Relaxed structures from a DFT study of the aqueous equilibrium C6H6O2 ⇌ C6H5O2⁻ + H⁺; ligand, in any protonation state: catecholate

They can include metastable forms and fragments. Learned potentials proposed many of the starting structures.

A dissolved species (6 C, 6 H and 2 O atoms, singlet), relaxed in B3LYP-D4 in a continuum of water:
14
pbc="F F F"
O 0.098 -2.097 1.296
C -0.106 -0.981 0.533
C -1.317 -0.823 -0.143
C -1.541 0.314 -0.928
C -0.552 1.295 -1.038
C 0.664 1.141 -0.361
C 0.89 0.008 0.423
O 2.049 -0.218 1.114
H -2.078 -1.6 -0.044
H -2.493 0.428 -1.452
H -0.72 2.185 -1.649
H 1.45 1.897 -0.434
H 0.982 -2.062 1.699
H 2.675 0.512 0.984

A dissolved species (6 C, 6 H and 2 O atoms, singlet), relaxed in B3LYP-D4 in a continuum of water:
14
pbc="F F F"
O 0.24 2.315 -0.769
C 0.121 1.071 -0.216
C 0.18 0.84 1.161
C 0.05 -0.457 1.67
C -0.141 -1.531 0.797
C -0.201 -1.305 -0.583
C -0.072 -0.013 -1.096
O -0.123 0.266 -2.434
H 0.329 1.693 1.829
H 0.097 -0.621 2.749
H -0.243 -2.548 1.183
H -0.35 -2.134 -1.281
H 0.372 2.977 -0.072
H -0.26 -0.552 -2.936

A dissolved species with 12 outer waters (6 C, 30 H and 14 O atoms, singlet), relaxed in B3LYP-D4 in a continuum of water:
50
pbc="F F F"
O -1.553 -1.185 -0.456
C -1.76 0.003 -1.11
C -3.054 0.524 -1.178
C -3.294 1.748 -1.813
C -2.23 2.452 -2.385
C -0.935 1.923 -2.341
C -0.691 0.694 -1.717
O 0.538 0.12 -1.675
H -3.866 -0.035 -0.708
H -4.309 2.148 -1.854
H -2.403 3.412 -2.876
H -0.099 2.454 -2.802
H -0.649 -1.221 -0.021
H 1.288 0.766 -1.869
O 0.602 1.413 1.671
H 0.686 0.492 1.328
H -0.369 1.604 1.646
O 0.837 0.66 4.312
H 0.785 1.036 3.398
H 0.268 1.231 4.852
O 2.63 1.655 -1.967
H 2.464 2.278 -1.216
H 3.296 1.01 -1.625
O 1.987 3.237 0.189
H 1.457 2.591 0.723
H 1.357 3.927 -0.068
O 1.124 -2.427 -2.608
H 0.285 -2.919 -2.461
H 0.884 -1.499 -2.388
O -2.625 -0.849 2.184
H -1.873 -1.182 2.723
H -2.389 -1.097 1.268
O -0.32 -1.685 3.537
H 0.09 -0.885 3.954
H -0.249 -2.4 4.186
O 2.706 -2.424 -0.419
H 3.109 -3.279 -0.206
H 2.166 -2.569 -1.243
O -2.106 1.836 1.77
H -2.353 0.896 1.962
H -2.45 1.993 0.876
O -1.428 -3.452 -2.071
H -1.58 -2.693 -1.464
H -1.478 -4.238 -1.506
O 0.648 -1.276 0.99
H 1.426 -1.758 0.624
H 0.434 -1.644 1.876
O 4.364 -0.29 -1.03
H 4.819 -0.028 -0.215
H 3.813 -1.069 -0.775

A dissolved species with 12 outer waters (6 C, 30 H and 14 O atoms, singlet), relaxed in B3LYP-D4 in a continuum of water:
50
pbc="F F F"
O -0.749 -0.574 -1.11
C -1.169 0.695 -1.387
C -2.544 0.95 -1.415
C -3.014 2.254 -1.598
C -2.109 3.309 -1.759
C -0.734 3.051 -1.76
C -0.256 1.75 -1.578
O 1.08 1.455 -1.594
H -3.234 0.117 -1.264
H -4.09 2.443 -1.607
H -2.47 4.331 -1.895
H -0.01 3.858 -1.901
H 0.243 -0.705 -1.122
H 1.59 2.007 -0.934
O 0.729 -3.314 2.293
H 0.94 -2.368 2.438
H -0.254 -3.332 2.222
O 2.409 2.606 0.359
H 2.853 3.466 0.321
H 1.796 2.631 1.147
O 2.413 -0.135 -3.435
H 1.913 0.524 -2.904
H 1.86 -0.306 -4.212
O -1.9 2.259 1.752
H -2.104 2.547 0.848
H -1.802 1.278 1.689
O 3.16 -0.095 0.873
H 3.052 0.853 0.651
H 2.714 -0.582 0.137
O 1.001 -3.959 -0.403
H 0.985 -3.774 0.567
H 0.065 -3.842 -0.675
O 1.765 -1.439 -1.058
H 1.593 -2.407 -0.929
H 2.092 -1.294 -1.97
O -1.322 -0.451 1.692
H -1.107 -0.587 0.746
H -0.447 -0.461 2.136
O -2.044 -3.156 1.836
H -2.021 -3.301 0.865
H -1.942 -2.181 1.911
O 0.773 2.375 2.466
H 0.899 1.42 2.643
H -0.173 2.446 2.192
O 1.284 -0.49 2.752
H 2.038 -0.36 2.109
H 1.681 -0.531 3.635
O -1.664 -3.21 -0.964
H -2.26 -3.515 -1.665
H -1.507 -2.257 -1.139

A dissolved species with 12 outer waters (6 C, 30 H and 14 O atoms, singlet), relaxed in B3LYP-D4 in a continuum of water:
50
pbc="F F F"
O -0.96 -0.625 -0.142
C -1.511 0.516 -0.656
C -2.895 0.585 -0.829
C -3.488 1.74 -1.35
C -2.69 2.834 -1.696
C -1.299 2.765 -1.541
C -0.699 1.606 -1.034
O 0.645 1.471 -0.882
H -3.499 -0.276 -0.535
H -4.572 1.784 -1.475
H -3.142 3.745 -2.094
H -0.665 3.608 -1.822
H -0.122 -0.466 0.387
H 1.132 2.344 -0.962
O 0.107 -2.639 -1.795
H -0.339 -1.942 -1.266
H 0.752 -3.041 -1.16
O 0.319 -3.086 2.259
H 0.299 -3.502 3.133
H -0.616 -3.092 1.92
O -1.943 -4.437 -1.222
H -1.195 -3.877 -1.542
H -1.556 -5.314 -1.08
O 1.123 -0.558 1.482
H 0.906 -1.419 1.908
H 1.956 -0.717 0.98
O 1.938 -0.502 -2.391
H 1.321 -1.264 -2.36
H 1.448 0.218 -1.937
O 0.608 1.903 2.676
H -0.281 2.183 2.362
H 0.783 1.03 2.256
O -2.125 -2.862 1.092
H -2.128 -3.495 0.337
H -1.874 -2.01 0.678
O 2.278 3.85 1.797
H 1.702 3.111 2.133
H 3.163 3.66 2.143
O 1.908 -3.667 0.031
H 2.521 -2.9 0.026
H 1.397 -3.562 0.864
O 3.267 -1.22 -0.128
H 4.194 -0.943 -0.079
H 2.927 -0.924 -1.012
O 2.031 3.713 -0.897
H 2.903 3.58 -1.3
H 2.201 3.796 0.079
O -1.869 2.922 1.852
H -1.792 3.125 0.904
H -2.569 2.252 1.889

A dissolved species (6 C, 5 H and 2 O atoms, charge -1, singlet), relaxed in B3LYP-D4 in a continuum of water:
13
pbc="F F F"
O -1.555 0.595 -1.922
C -0.866 0.237 -0.863
C -1.396 -0.381 0.293
C -0.577 -0.727 1.379
C 0.797 -0.47 1.35
C 1.36 0.144 0.215
C 0.545 0.484 -0.855
O 1.053 1.086 -1.983
H -2.471 -0.586 0.326
H -1.024 -1.204 2.257
H 1.434 -0.74 2.197
H 2.432 0.357 0.164
H 0.267 1.206 -2.558

A dissolved species with 12 outer waters (6 C, 29 H and 14 O atoms, charge -1, singlet), relaxed in B3LYP-D4 in a continuum of water:
49
pbc="F F F"
O -1.867 -0.733 0.677
C -1.195 -1.235 1.709
C -1.69 -2.242 2.561
C -0.925 -2.728 3.629
C 0.355 -2.222 3.875
C 0.873 -1.218 3.043
C 0.107 -0.74 1.986
O 0.612 0.241 1.16
H -2.69 -2.64 2.369
H -1.337 -3.51 4.272
H 0.953 -2.601 4.708
H 1.871 -0.803 3.209
H -0.073 0.443 0.494
O 1.493 -2.378 -2
H 0.587 -1.981 -1.987
H 1.748 -2.388 -2.935
O -0.237 3.085 -0.73
H 0.445 3.109 -0.022
H 0.095 2.385 -1.344
O 1.808 2.82 1.213
H 1.45 1.937 1.428
H 2.551 2.627 0.598
O -2.529 1.871 0.293
H -1.721 2.31 -0.064
H -2.244 0.945 0.507
O -0.913 -1.091 -1.787
H -1.671 -0.938 -2.399
H -1.273 -0.979 -0.86
O -4.417 0.805 -1.444
H -4.529 -0.018 -0.91
H -3.753 1.313 -0.918
O -4.349 -1.46 0.164
H -4.313 -2.283 -0.345
H -3.392 -1.255 0.398
O 2.783 -0.461 -0.463
H 2.05 -0.268 0.161
H 2.418 -1.153 -1.063
O 0.718 1.042 -2.327
H 1.546 0.787 -1.886
H 0.11 0.283 -2.133
O -3.047 -0.463 -3.428
H -3.561 0.071 -2.767
H -2.771 0.172 -4.106
O 3.827 2.04 -0.601
H 3.502 1.108 -0.687
H 3.706 2.437 -1.477
O 6.404 2.165 0.415
H 5.505 2.105 0.016
H 6.977 1.686 -0.201

A dissolved species with 12 outer waters (6 C, 29 H and 14 O atoms, charge -1, singlet), relaxed in B3LYP-D4 in a continuum of water:
49
pbc="F F F"
O -1.265 -0.39 0.68
C -0.449 -0.745 1.669
C -0.844 -1.587 2.73
C 0.041 -1.937 3.757
C 1.353 -1.452 3.753
C 1.771 -0.61 2.714
C 0.887 -0.262 1.695
O 1.339 0.559 0.689
H -1.869 -1.965 2.731
H -0.3 -2.593 4.562
H 2.05 -1.721 4.551
H 2.79 -0.213 2.684
H 0.641 0.773 0.027
O 3.158 -0.653 -1.067
H 2.542 -0.313 -0.38
H 3.188 0.096 -1.7
O -2.554 1.925 0.983
H -2.036 1.075 0.889
H -3.491 1.632 0.929
O 3.302 2.596 0.343
H 3.238 2.502 -0.632
H 2.607 1.984 0.659
O 2.813 1.828 -2.339
H 1.828 1.771 -2.232
H 2.971 2.228 -3.207
O 0.22 1.468 -1.712
H -0.516 2.122 -1.623
H -0.2 0.609 -1.95
O -3.676 -1.527 0.433
H -2.765 -1.139 0.583
H -3.651 -1.826 -0.502
O -0.854 -1.069 -1.837
H -0.96 -0.877 -0.857
H -0.061 -1.65 -1.912
O 1.452 -2.6 -1.989
H 1.689 -2.857 -2.892
H 2.13 -1.928 -1.724
O -1.813 3.248 -1.245
H -2.157 2.79 -0.429
H -2.531 3.185 -1.892
O -5.109 0.752 0.769
H -4.658 -0.119 0.595
H -5.55 0.977 -0.064
O -3.248 -2.286 -2.26
H -2.356 -1.852 -2.204
H -3.744 -1.76 -2.904
O 5.251 0.533 0.549
H 4.696 1.343 0.577
H 4.702 -0.065 0.002

A dissolved species with 12 outer waters (6 C, 29 H and 14 O atoms, charge -1, singlet), relaxed in B3LYP-D4 in a continuum of water:
49
pbc="F F F"
O -0.295 0.988 1.202
C 0.046 0.527 2.403
C -0.699 0.748 3.576
C -0.289 0.215 4.805
C 0.875 -0.555 4.891
C 1.637 -0.791 3.737
C 1.227 -0.256 2.52
O 1.964 -0.489 1.381
H -1.611 1.347 3.506
H -0.888 0.404 5.7
H 1.196 -0.973 5.849
H 2.551 -1.389 3.775
H 1.503 -0.035 0.649
O -1.135 -1.017 -0.321
H -0.797 -0.26 0.242
H -1.142 -1.797 0.283
O 1.775 -3.266 0.895
H 1.946 -2.308 1.011
H 1.835 -3.417 -0.079
O -1.158 1.892 -3.256
H -0.243 1.714 -2.946
H -1.757 1.478 -2.584
O 1.479 1.232 -2.454
H 2.175 1.326 -3.121
H 1.263 0.263 -2.419
O -1.094 -0.603 -4.564
H -1.157 0.331 -4.256
H -0.646 -0.556 -5.423
O 1.818 -3.643 -1.848
H 2.709 -3.601 -2.227
H 1.372 -2.807 -2.141
O 0.534 -1.314 -2.406
H -0.03 -1.196 -3.206
H -0.09 -1.23 -1.633
O -2.405 2.534 0.613
H -1.643 1.97 0.928
H -1.979 3.189 0.019
O -0.93 4.098 -1.262
H -1.096 3.528 -2.038
H -0.117 3.701 -0.858
O 1.208 2.756 -0.14
H 1.431 2.231 -0.94
H 0.688 2.114 0.417
O -0.904 -3.161 1.423
H 0.074 -3.257 1.284
H -0.994 -2.818 2.325
O -2.921 0.757 -1.467
H -2.868 1.408 -0.726
H -2.419 -0.013 -1.116
